Relaxed structures: P63/mmc Sr(10-11) on Pm-3m LaPd3(100)

4 cells of Sr(10-11) on 8 of LaPd3(100), with [11-2-3] along [010]; the film is strained by +1.9% and +0.3% in the plane and −1.0% along its normal. The learned potential PET-MAD placed the film on the substrate, for up to three pairs of terminations. DFT then relaxed up to 6 Å on each side of the interface, with the rest of the substrate held and the rest of the film rigid, and the same atoms of each slab alone.

The interface (La24Pd72Sr32), relaxed in r2SCAN+rVV10:
128
Lattice="-8.3675 0 0 -4.1837 -16.735 0 0 0 35.84" pbc="T T F"
La -8.367 -12.551 6.547
La -4.183 -12.551 6.547
La -8.367 -8.367 6.547
La -4.183 -8.367 6.547
La -8.367 -4.183 6.547
La -4.183 -4.183 6.547
La -4.183 0.001 6.547
La 0 0.001 6.547
Pd -10.46 -14.648 6.93
Pd -6.276 -14.648 6.93
Pd -10.46 -10.464 6.93
Pd -6.276 -10.464 6.93
Pd -6.276 -6.28 6.93
Pd -2.092 -6.28 6.93
Pd -6.276 -2.096 6.93
Pd -2.092 -2.096 6.93
Pd -8.366 -14.644 8.752
Pd -4.182 -14.644 8.752
Pd -10.46 -12.554 8.751
Pd -6.276 -12.554 8.751
Pd -8.366 -10.46 8.752
Pd -4.182 -10.46 8.752
Pd -6.276 -8.37 8.751
Pd -2.092 -8.37 8.751
Pd -8.366 -6.276 8.752
Pd -4.182 -6.276 8.752
Pd -6.276 -4.187 8.751
Pd -2.092 -4.187 8.751
Pd -8.366 -2.092 8.752
Pd -4.182 -2.092 8.752
Pd -6.276 -0.003 8.751
Pd -2.092 -0.003 8.751
Pd -10.462 -14.644 10.866
Pd -6.279 -14.644 10.866
La -8.373 -12.553 10.881
La -4.189 -12.553 10.881
Pd -10.462 -10.461 10.866
Pd -6.279 -10.461 10.866
La -8.373 -8.369 10.881
La -4.189 -8.369 10.881
Pd -6.279 -6.277 10.866
Pd -2.095 -6.277 10.866
La -8.373 -4.185 10.881
La -4.189 -4.185 10.881
Pd -6.279 -2.093 10.866
Pd -2.095 -2.093 10.866
La -4.189 -0.001 10.881
La -0.005 -0.001 10.881
Pd -6.3 -16.69 12.92
Pd -4.183 -14.649 12.909
Pd -6.287 -12.563 12.949
Pd -10.409 -12.526 12.947
Pd -4.196 -10.48 12.905
Pd -10.444 -8.369 12.934
Pd -6.356 -8.371 12.944
Pd -4.211 -6.252 12.91
Pd -2.071 -4.22 12.942
Pd -8.34 -2.133 12.944
Pd -4.212 -2.07 12.94
Pd -8.341 -14.617 12.967
Pd -8.369 -10.453 13.003
Pd -8.38 -6.29 12.998
Pd -6.291 -4.155 12.97
Pd -6.266 -0.038 12.951
Pd -10.437 -14.679 14.793
Pd -2.091 -2.062 14.756
Pd -6.234 -14.59 14.913
Pd -6.264 -10.543 14.88
Pd -10.494 -10.379 14.862
Pd -2.149 -6.355 14.858
Pd -6.282 -6.214 14.885
La -4.373 -8.37 14.979
Pd -6.266 -2.091 14.972
La -0.088 -0.07 15.026
La -4.008 -12.611 15.076
La -4.081 -4.11 15.094
La -8.285 -16.675 15.17
La -8.413 -4.257 15.219
La -8.395 -12.508 15.264
La -8.346 -8.379 15.299
Pd -10.593 -16.5 16.89
Pd -6.046 -12.547 17.038
Pd -4.231 -10.461 17.003
Pd -2.394 -8.388 16.99
Pd -4.289 -6.282 17.005
Pd -6.144 -4.244 17.047
Pd -4.442 -14.795 17.157
Pd -1.974 -2.986 17.265
Pd -4.633 -1.884 17.31
Pd -7.444 -14.87 17.368
Pd -10.059 -13.897 17.401
Pd -9.871 -10.945 17.439
Pd -7.673 -2.053 17.399
Pd -6.975 -9.997 17.461
Pd -7.006 -6.807 17.474
Pd -1.637 -5.839 17.454
Sr -1.631 -0.376 18.642
Sr -4.795 -8.373 19.028
Sr -3.656 -12.49 19.109
Sr -7.923 -12.486 19.242
Sr -8.958 -8.425 19.223
Sr -8.214 -4.405 19.166
Sr -4.019 -4.17 19.179
Sr -9.816 -16.448 19.5
Sr -4.898 -14.949 22.343
Sr -6.715 -6.593 22.431
Sr -7.801 -2.293 22.448
Sr -5.978 -10.761 22.47
Sr -10.165 -9.944 22.823
Sr -2.501 -5.707 22.796
Sr -3.606 -1.5 22.845
Sr -9.046 -14.053 22.967
Sr -3.529 -12.575 25.623
Sr -4.575 -8.391 25.623
Sr -5.621 -4.208 25.623
Sr -6.667 -0.024 25.623
Sr -6.667 -15.603 26.136
Sr -7.713 -11.419 26.136
Sr -8.759 -7.235 26.136
Sr -1.437 -3.051 26.136
Sr -9.614 -14.198 28.841
Sr -10.66 -10.014 28.841
Sr -3.339 -5.83 28.841
Sr -4.385 -1.647 28.841
Sr -5.431 -13.036 29.303
Sr -6.476 -8.852 29.303
Sr -7.522 -4.669 29.303
Sr -0.201 -0.485 29.303

The strained slab of P63/mmc Sr(10-11) alone (Sr32), relaxed in r2SCAN+rVV10:
32
Lattice="-8.3675 0 0 -4.1837 -16.735 0 0 0 24" pbc="T T F"
Sr -7.027 -13.494 6.943
Sr -8.069 -9.308 6.943
Sr -9.117 -5.126 6.945
Sr -1.797 -0.94 6.94
Sr -10.159 -16.537 7.394
Sr -11.205 -12.351 7.394
Sr -3.882 -8.168 7.399
Sr -4.927 -3.988 7.402
Sr -4.744 -15.115 10.112
Sr -5.788 -10.931 10.111
Sr -6.834 -6.748 10.113
Sr -7.881 -2.563 10.112
Sr -8.933 -13.972 10.614
Sr -9.977 -9.789 10.616
Sr -2.652 -5.603 10.616
Sr -3.702 -1.419 10.616
Sr -3.529 -12.559 13.38
Sr -4.575 -8.375 13.38
Sr -5.621 -4.191 13.38
Sr -6.667 -0.007 13.38
Sr -6.667 -15.586 13.893
Sr -7.713 -11.403 13.893
Sr -8.759 -7.219 13.893
Sr -1.437 -3.035 13.893
Sr -9.614 -14.181 16.598
Sr -10.66 -9.998 16.598
Sr -3.338 -5.814 16.598
Sr -4.384 -1.63 16.598
Sr -5.43 -13.02 17.06
Sr -6.476 -8.836 17.06
Sr -7.522 -4.652 17.06
Sr -0.201 -0.469 17.06

The interface (La24Pd72Sr32), relaxed in r2SCAN+rVV10:
128
Lattice="-8.3675 0 0 -4.1837 -16.735 0 0 0 38.4" pbc="T T F"
Pd -8.372 -14.646 7.522
Pd -4.188 -14.646 7.522
Pd -10.463 -12.556 7.521
Pd -6.279 -12.556 7.521
Pd -8.372 -10.462 7.522
Pd -4.188 -10.462 7.522
Pd -6.279 -8.372 7.521
Pd -2.095 -8.372 7.521
Pd -8.372 -6.278 7.522
Pd -4.188 -6.278 7.522
Pd -6.279 -4.188 7.521
Pd -2.095 -4.188 7.521
Pd -8.372 -2.094 7.522
Pd -4.188 -2.094 7.522
Pd -6.279 -0.004 7.521
Pd -2.095 -0.004 7.521
La -8.367 -12.552 9.44
La -4.184 -12.552 9.44
La -8.367 -8.368 9.44
La -4.184 -8.368 9.44
La -8.367 -4.184 9.44
La -4.184 -4.184 9.44
La -4.184 -0.001 9.44
La 0 -0.001 9.44
Pd -10.461 -14.645 9.543
Pd -6.278 -14.645 9.543
Pd -10.461 -10.461 9.543
Pd -6.278 -10.461 9.543
Pd -6.278 -6.278 9.543
Pd -2.094 -6.278 9.543
Pd -6.278 -2.094 9.543
Pd -2.094 -2.094 9.543
Pd -8.366 -14.643 11.601
Pd -4.182 -14.643 11.601
Pd -10.46 -12.553 11.6
Pd -6.276 -12.553 11.6
Pd -8.366 -10.459 11.601
Pd -4.182 -10.459 11.601
Pd -6.276 -8.369 11.6
Pd -2.092 -8.369 11.6
Pd -8.366 -6.276 11.601
Pd -4.182 -6.276 11.601
Pd -6.276 -4.185 11.6
Pd -2.092 -4.185 11.6
Pd -8.366 -2.092 11.601
Pd -4.182 -2.092 11.601
Pd -6.276 -0.001 11.6
Pd -2.092 -0.001 11.6
La -4.187 -12.55 13.648
La -8.366 -8.37 13.647
La -4.184 -8.367 13.647
La -8.362 -4.187 13.649
La -8.366 -0.002 13.647
Pd -10.461 -14.644 13.665
Pd -6.277 -14.644 13.663
La -8.37 -12.553 13.651
Pd -10.459 -10.46 13.667
Pd -6.276 -10.46 13.66
Pd -6.274 -6.278 13.664
Pd -2.09 -6.277 13.662
La -4.18 -4.185 13.651
Pd -6.271 -2.094 13.665
Pd -2.088 -2.094 13.664
La -4.183 0 13.652
Pd -2.091 -8.362 15.749
Pd -6.277 -16.733 15.756
Pd -8.368 -14.644 15.764
Pd -4.202 -14.647 15.753
Pd -10.47 -12.556 15.752
Pd -6.294 -12.547 15.763
Pd -8.358 -10.464 15.764
Pd -4.208 -10.46 15.757
Pd -6.274 -8.371 15.76
Pd -8.355 -6.277 15.759
Pd -4.175 -6.273 15.763
Pd -6.257 -4.188 15.76
Pd -2.077 -4.186 15.757
Pd -8.359 -2.095 15.754
Pd -4.168 -2.092 15.762
Pd -6.272 -0.003 15.753
Pd -10.477 -14.649 17.639
Pd -10.482 -10.467 17.633
Pd -6.255 -2.088 17.647
Pd -6.298 -14.644 17.689
Pd -6.292 -10.456 17.725
Pd -6.252 -6.268 17.688
Pd -2.066 -6.275 17.681
Pd -2.071 -2.089 17.669
La -8.362 -8.37 17.85
La -4.25 -12.561 17.852
La -8.406 -12.546 17.892
La -4.183 -8.364 17.852
La -8.321 -4.185 17.866
La -4.118 -4.184 17.882
La -4.171 0.002 17.89
La -0.014 -0.001 17.864
Sr -10.606 -14.741 20.705
Sr -10.935 -10.53 20.66
Sr -6.199 -2.144 20.728
Sr -6.401 -14.504 20.849
Sr -9.912 -6.282 20.783
Sr -5.772 -6.273 20.765
Sr -1.973 -2.015 20.815
Sr -6.763 -10.312 20.863
Sr -9.277 -12.693 23.895
Sr -3.625 -4.437 23.941
Sr -4.338 -0.229 23.905
Sr -2.411 -8.553 24.049
Sr -4.298 -16.145 24.241
Sr -7.778 -3.684 24.208
Sr -5.106 -11.936 24.313
Sr -6.604 -7.824 24.416
Sr -7.317 -14.622 27.134
Sr -8.363 -10.438 27.134
Sr -9.409 -6.254 27.134
Sr -2.087 -2.071 27.134
Sr -11.5 -13.466 27.647
Sr -4.179 -9.282 27.647
Sr -5.225 -5.098 27.647
Sr -6.271 -0.914 27.647
Sr -5.034 -16.244 30.352
Sr -6.08 -12.061 30.352
Sr -7.126 -7.877 30.352
Sr -8.172 -3.693 30.352
Sr -9.218 -15.083 30.814
Sr -10.264 -10.899 30.814
Sr -2.942 -6.715 30.814
Sr -3.988 -2.532 30.814
